Relaxed surfaces of CaGa2O4 (Pna21)

Miller indices refer to the conventional cell with roughly a = 10.3 Å, b = 7.7 Å, c = 9.1 Å. A slab's termination, or an adsorbate's site, needn't be the most stable one. Unless it was free, the lattice is the bulk crystal's, which may come from another functional.

A (110) slab (16 Ca, 32 Ga and 64 O atoms), relaxed in r2SCAN with the first 38 atoms held:
112
Lattice="9.1334 0 0 0 12.9004 0 0 0 27.4154" pbc="T T F"
Ca 0.437 7.471 11.682
O 2.914 7.723 11.654
Ca 0.437 0.958 11.767
O 2.914 1.002 12.016
O 3.221 4.404 11.956
O 0.142 3.499 12.309
O 6.34 4.052 12.347
Ga 6.133 5.874 12.342
O 7.788 11.555 12.481
Ga 3.147 6.134 12.599
O 7.709 6.71 12.705
Ga 6.143 12.37 12.673
O 1.773 11.28 12.929
Ca 4.565 2.707 12.983
Ca 4.565 9.132 13.017
Ga 3.156 12.457 13.161
O 4.768 6.519 13.407
O 4.708 11.472 13.449
O 6.199 1.006 13.717
O 1.633 6.274 13.698
O 0.202 0.761 14.008
O 0.142 8.708 13.967
Ga 7.723 7.724 14.255
Ca 9.131 4.573 14.433
Ca 9.131 11.049 14.398
O 6.34 8.901 14.486
O 3.143 0.57 14.711
Ga 1.576 7.811 14.743
Ga 7.713 1.146 14.816
O 3.221 8.625 14.934
Ga 1.566 1.406 15.073
O 1.773 3.229 15.069
O 4.708 3.782 15.107
O 7.48 6.279 15.4
O 7.788 2.877 15.459
Ca 5.004 6.323 15.649
Ca 5.004 12.709 15.733
O 7.48 12.458 15.762
O 0.447 11.185 7.698
O 0.317 5.285 7.812
O 0.088 0.809 8.066
O 6.411 0.149 8.326
Ga 8.052 12.215 8.313
Ca 0.166 2.935 8.399
O 3.296 4.944 8.491
Ga 1.449 12.515 8.541
Ga 1.885 5.943 8.591
Ca 0.032 9.184 8.582
O 3.179 0.078 8.849
O 1.829 7.77 8.869
O 4.812 8.627 9.029
Ga 8.405 5.716 9.257
O 7.356 10.689 9.258
Ca 4.922 11.122 9.252
O 7.85 7.437 9.413
O 7.515 4.16 9.613
Ca 4.953 4.413 9.653
Ga 6.16 0.987 9.934
Ga 3.212 8.42 9.915
Ga 6.149 7.92 10.046
O 1.681 2.523 10.078
Ga 3.179 1.342 10.195
O 4.802 2.232 10.194
O 3.038 10.224 10.325
O 0.832 12.259 10.299
O 0.881 5.542 10.4
O 5.547 6.301 10.662
O 7.652 1.657 10.778
O 0.197 9.551 10.91
O 5.502 12.5 10.965
Ga 7.647 10.371 11.075
Ga 1.581 3.992 11.205
Ga 1.537 10.81 11.169
Ga 7.685 3.394 11.33
O 6.291 9.168 11.414
O 1.724 11.013 16.002
Ga 3.119 3.886 16.086
Ga 6.147 3.288 16.211
Ga 6.103 9.37 16.246
Ga 3.081 9.81 16.341
O 0.935 7.681 16.45
O 4.764 10.629 16.506
O 3.086 5.623 16.637
O 0.981 0.979 16.753
O 5.448 1.738 17.015
O 5.399 7.922 17.116
O 7.605 9.957 17.091
O 0.235 5.049 17.221
Ga 7.746 5.938 17.22
O 6.247 4.757 17.337
Ga 1.582 12.261 17.369
Ga 1.593 6.294 17.482
Ga 7.779 11.761 17.501
Ca 0.386 2.868 17.762
O 2.948 3.121 17.802
O 3.283 12.744 18.002
Ga 3.839 1.564 18.159
Ca 0.355 9.058 18.163
O 2.79 9.492 18.157
O 0.246 11.553 18.387
O 6.395 12.411 18.546
O 7.746 7.203 18.566
Ga 6.451 1.338 18.824
Ca 4.599 10.997 18.834
O 7.862 2.337 18.924
Ga 6.016 7.666 18.875
Ca 4.733 4.346 19.016
O 1.845 7.132 19.089
Ga 3.485 7.966 19.103
O 4.654 6.471 19.349
O 4.883 1.996 19.604
O 5.014 8.996 19.718

A (110) slab (16 Ca, 32 Ga and 64 O atoms), relaxed in r2SCAN with the first 39 atoms held:
112
Lattice="9.1334 0 0 0 12.9004 0 0 0 27.1469" pbc="T T F"
Ga 7.723 3.497 11.283
Ca 0.437 7.471 11.682
O 2.914 7.723 11.654
Ca 0.437 0.958 11.767
O 2.914 1.002 12.016
O 3.221 4.404 11.956
O 0.142 3.499 12.309
O 6.34 4.052 12.347
Ga 6.133 5.874 12.342
O 7.788 11.555 12.481
Ga 3.147 6.134 12.599
O 7.709 6.71 12.705
Ga 6.143 12.37 12.673
O 1.773 11.28 12.929
Ca 4.565 2.707 12.983
Ca 4.565 9.132 13.017
Ga 3.156 12.457 13.161
O 4.768 6.519 13.407
O 4.708 11.472 13.449
O 6.199 1.006 13.717
O 1.633 6.274 13.698
O 0.202 0.761 14.008
O 0.142 8.708 13.967
Ga 7.723 7.724 14.255
Ca 9.131 4.573 14.433
Ca 9.131 11.049 14.398
O 6.34 8.901 14.486
O 3.143 0.57 14.711
Ga 1.576 7.811 14.743
Ga 7.713 1.146 14.816
O 3.221 8.625 14.934
Ga 1.566 1.406 15.073
O 1.773 3.229 15.069
O 4.708 3.782 15.107
O 7.48 6.279 15.4
O 7.788 2.877 15.459
Ca 5.004 6.323 15.649
Ca 5.004 12.709 15.733
O 7.48 12.458 15.762
O 0.158 5.541 7.683
O 0.395 11.288 7.72
O 6.16 5.2 7.86
O 0.093 0.951 8.15
Ca 0.529 3.189 8.268
O 6.387 0.214 8.394
Ga 8.041 12.336 8.355
O 2.684 4.632 8.548
Ca 9.088 9.217 8.542
Ga 7.713 5.763 8.57
Ga 1.424 12.61 8.553
Ga 1.557 6.028 8.771
O 3.172 0.095 8.866
O 1.797 7.854 8.908
O 4.782 8.683 9.058
O 7.752 7.486 9.307
O 7.333 10.762 9.287
Ca 4.916 11.205 9.252
Ca 4.724 4.511 9.387
O 7.884 4.173 9.602
Ga 3.192 8.47 9.934
Ga 6.158 1.086 9.988
Ga 6.11 7.911 10.038
O 1.668 2.477 10.148
Ga 3.197 1.377 10.197
O 4.779 2.324 10.176
O 0.819 12.269 10.311
O 3.087 10.258 10.437
O 1.028 5.621 10.556
O 5.484 6.294 10.682
O 0.185 9.56 10.922
O 7.565 1.679 10.985
O 5.45 12.573 11.004
Ga 7.63 10.362 11.062
Ga 1.524 10.821 11.147
Ga 1.581 4.002 11.194
O 6.3 9.14 11.462
Ga 3.131 3.864 16.032
Ga 6.136 3.3 16.201
Ga 6.021 9.389 16.217
O 1.591 10.834 16.29
Ga 3.042 9.724 16.39
O 3.112 5.62 16.501
O 4.678 10.633 16.546
O 1.126 7.753 16.552
O 0.984 0.955 16.755
O 5.419 1.755 17.029
O 0.217 5.019 17.124
Ga 7.724 5.895 17.196
O 7.452 10.011 17.168
O 5.295 7.978 17.306
O 6.185 4.788 17.373
Ga 1.601 6.186 17.39
Ga 7.706 11.852 17.526
Ga 1.537 12.293 17.468
Ca 0.369 2.854 17.687
O 2.888 3.173 17.784
Ca 0.297 9.252 17.996
O 3.239 12.793 18.126
Ga 3.817 1.65 18.176
O 2.972 9.341 18.316
O 7.981 7.253 18.414
O 0.148 11.619 18.457
O 6.308 12.497 18.567
Ga 3.732 7.707 18.688
Ga 6.403 1.464 18.834
Ca 4.586 11.093 18.788
O 7.934 2.256 18.929
Ca 4.433 4.675 19.001
O 2.481 6.412 18.976
Ga 6.407 7.978 18.984
O 4.859 2.201 19.586
O 5.059 6.887 19.687

A (110) slab (16 Ca, 32 Ga and 64 O atoms), relaxed in r2SCAN with the first 39 atoms held:
112
Lattice="9.1334 0 0 0 12.9004 0 0 0 27.1469" pbc="T T F"
Ga 7.723 3.497 11.283
Ca 0.437 7.471 11.682
O 2.914 7.723 11.654
Ca 0.437 0.958 11.767
O 2.914 1.002 12.016
O 3.221 4.404 11.956
O 0.142 3.499 12.309
O 6.34 4.052 12.347
Ga 6.133 5.874 12.342
O 7.788 11.555 12.481
Ga 3.147 6.134 12.599
O 7.709 6.71 12.705
Ga 6.143 12.37 12.673
O 1.773 11.28 12.929
Ca 4.565 2.707 12.983
Ca 4.565 9.132 13.017
Ga 3.156 12.457 13.161
O 4.768 6.519 13.407
O 4.708 11.472 13.449
O 6.199 1.006 13.717
O 1.633 6.274 13.698
O 0.202 0.761 14.008
O 0.142 8.708 13.967
Ga 7.723 7.724 14.255
Ca 9.131 4.573 14.433
Ca 9.131 11.049 14.398
O 6.34 8.901 14.486
O 3.143 0.57 14.711
Ga 1.576 7.811 14.743
Ga 7.713 1.146 14.816
O 3.221 8.625 14.934
Ga 1.566 1.406 15.073
O 1.773 3.229 15.069
O 4.708 3.782 15.107
O 7.48 6.279 15.4
O 7.788 2.877 15.459
Ca 5.004 6.323 15.649
Ca 5.004 12.709 15.733
O 7.48 12.458 15.762
O 0.141 5.524 7.707
O 0.398 11.283 7.723
O 6.085 5.483 7.872
O 0.093 0.942 8.15
Ca 0.506 3.188 8.293
O 6.393 0.213 8.399
Ga 8.042 12.327 8.367
O 2.673 4.615 8.552
Ga 7.703 5.756 8.608
Ca 9.094 9.205 8.551
Ga 1.428 12.605 8.556
Ga 1.552 6.019 8.781
O 3.175 0.095 8.868
O 1.806 7.845 8.902
O 4.791 8.688 9.066
O 7.334 10.756 9.29
Ca 4.916 11.204 9.257
Ca 4.742 4.525 9.356
O 7.789 7.477 9.375
O 7.814 4.131 9.583
Ga 3.196 8.465 9.933
Ga 6.159 1.091 9.991
Ga 6.119 7.907 10.039
Ga 3.199 1.382 10.197
O 4.779 2.33 10.158
O 1.664 2.472 10.155
O 0.815 12.267 10.31
O 3.082 10.256 10.427
O 1.029 5.619 10.562
O 5.476 6.295 10.684
O 0.187 9.562 10.925
O 7.564 1.672 10.996
O 5.447 12.577 11.005
Ga 7.63 10.357 11.068
Ga 1.524 10.821 11.147
Ga 1.582 4.002 11.198
O 6.296 9.141 11.465
Ga 3.131 3.864 16.032
Ga 6.136 3.3 16.201
Ga 6.02 9.388 16.217
O 1.592 10.835 16.289
Ga 3.042 9.723 16.39
O 3.111 5.621 16.497
O 4.677 10.633 16.546
O 1.126 7.753 16.552
O 0.984 0.955 16.755
O 5.419 1.754 17.029
O 0.217 5.02 17.125
Ga 7.723 5.896 17.196
O 7.452 10.012 17.165
O 5.294 7.978 17.306
O 6.185 4.787 17.373
Ga 1.602 6.186 17.39
Ga 7.705 11.853 17.526
Ga 1.537 12.293 17.467
Ca 0.369 2.854 17.686
O 2.888 3.173 17.784
Ca 0.296 9.252 17.996
O 3.238 12.793 18.126
Ga 3.817 1.651 18.176
O 2.972 9.34 18.316
O 7.981 7.254 18.413
O 0.147 11.618 18.457
O 6.307 12.496 18.567
Ga 3.734 7.707 18.686
Ga 6.403 1.463 18.834
Ca 4.585 11.092 18.789
O 7.935 2.254 18.929
Ca 4.434 4.677 19.001
O 2.484 6.41 18.974
Ga 6.408 7.981 18.986
O 4.858 2.201 19.586
O 5.061 6.885 19.686

A (010) slab (16 Ca, 32 Ga and 64 O atoms), relaxed in r2SCAN with the first 48 atoms held:
112
Lattice="9.1334 0 0 0 10.3291 0 0 0 30.5828" pbc="T T F"
O 4.708 0.951 12.462
O 3.143 3.307 12.649
O 1.773 0.486 12.763
Ga 7.713 3.832 12.91
Ga 1.566 4.194 12.86
O 6.199 8.226 13.013
Ga 6.143 6.369 13.097
O 7.788 0.438 13.287
Ga 3.156 1.567 13.283
O 0.202 3.039 13.326
O 7.788 5.603 13.432
Ga 3.156 6.732 13.436
O 0.202 8.204 13.393
Ga 6.143 1.205 13.621
O 6.199 3.061 13.706
Ga 7.713 8.996 13.809
Ga 1.566 9.358 13.859
O 1.773 5.651 13.955
O 3.143 8.472 14.069
O 4.708 6.116 14.256
O 5.552 0.325 15.11
O 2.914 2.038 15.065
Ca 0.437 1.854 15.238
Ca 4.565 3.983 15.313
Ca 9.131 6.346 15.27
Ca 5.004 8.475 15.344
O 7.48 8.291 15.517
O 0.986 10.004 15.473
O 0.142 4.213 16.327
O 7.709 1.857 16.513
O 6.34 4.678 16.628
Ga 6.133 0.971 16.724
Ga 3.147 1.333 16.774
O 1.633 7.268 16.877
Ga 1.576 9.124 16.961
Ga 7.723 3.597 17.147
O 4.768 2.125 17.19
O 3.221 4.726 17.151
O 4.768 7.29 17.257
Ga 7.723 8.762 17.3
O 3.221 9.891 17.296
Ga 1.576 3.96 17.486
O 1.633 2.103 17.57
Ga 6.133 6.135 17.723
Ga 3.147 6.497 17.673
O 6.34 9.843 17.819
O 7.709 7.022 17.934
O 0.142 9.378 18.12
Ca 0.474 1.787 7.832
O 1.992 0.273 7.873
O 8.844 8.729 7.962
Ca 8.874 6.429 8.194
O 7.513 2.035 8.527
O 0.341 4.096 8.531
O 6.886 5.086 8.733
Ga 1.449 9.098 8.981
Ga 6.13 1.17 9.248
O 1.671 7.193 9.163
Ga 2.971 0.949 9.343
O 4.539 1.931 9.364
Ga 7.822 3.7 9.409
O 4.843 7.379 9.54
Ga 7.894 8.97 9.528
O 3.349 4.726 9.737
Ga 1.698 3.995 9.846
O 1.619 2.136 9.911
Ga 3.261 6.569 9.918
O 6.372 9.894 9.929
Ga 6.206 6.278 9.957
O 7.799 7.218 10.142
O 2.98 9.631 10.056
O 0.232 9.599 10.425
O 7.44 3.073 11.117
Ca 4.832 3.453 11.208
O 0.855 4.819 11.258
Ca 4.597 9.056 11.398
O 5.721 5.485 11.545
Ca 0.564 7.115 11.469
Ca 0.058 1.216 11.571
O 2.956 7.139 11.674
O 7.523 3.19 18.909
O 1.154 4.844 19.038
Ca 4.625 9.113 19.012
Ca 5.131 3.214 19.114
Ca 0.03 1.273 19.185
O 5.422 5.51 19.325
Ca 0.265 6.876 19.374
O 2.873 7.256 19.466
O 4.799 0.731 20.158
O 3.233 3.111 20.441
O 7.546 0.698 20.527
Ga 1.64 4.051 20.626
O 1.805 0.436 20.654
Ga 7.828 3.76 20.665
Ga 6.265 6.334 20.737
O 6.186 8.193 20.672
O 7.915 5.603 20.845
O 0.277 2.95 21.043
Ga 3.327 1.359 21.054
Ga 3.255 6.629 21.174
O 9.105 8.398 21.219
Ga 7.538 9.38 21.24
Ga 1.564 9.159 21.335
O 6.238 3.136 21.42
Ga 6.016 1.231 21.602
O 2.32 5.243 21.85
O 4.908 6.233 22.052
O 2.946 8.294 22.056
Ca 4.307 3.9 22.389
O 4.278 1.6 22.621
O 6.558 10.056 22.71
Ca 5.041 8.542 22.751
